Relaxed surfaces of Ta3C2Hg2 (R-3m)

Miller indices refer to the conventional cell with roughly a = 3.2 Å, c = 37.0 Å. A slab's termination, or an adsorbate's site, needn't be the most stable one. Unless it was free, the lattice is the bulk crystal's, which may come from another functional.

A (0001) slab (2 C, 2 Hg and 3 Ta atoms), relaxed in r2SCAN:
7
Lattice="3.1589 0 0 -1.5794 2.7357 0 0 0 24.6148" pbc="T T F"
Hg 0 0 7.471
Ta 0 1.824 9.865
C 1.579 0.912 10.977
Ta 0 0 12.307
C 0 1.824 13.638
Ta 1.579 0.912 14.749
Hg 0 0 17.143
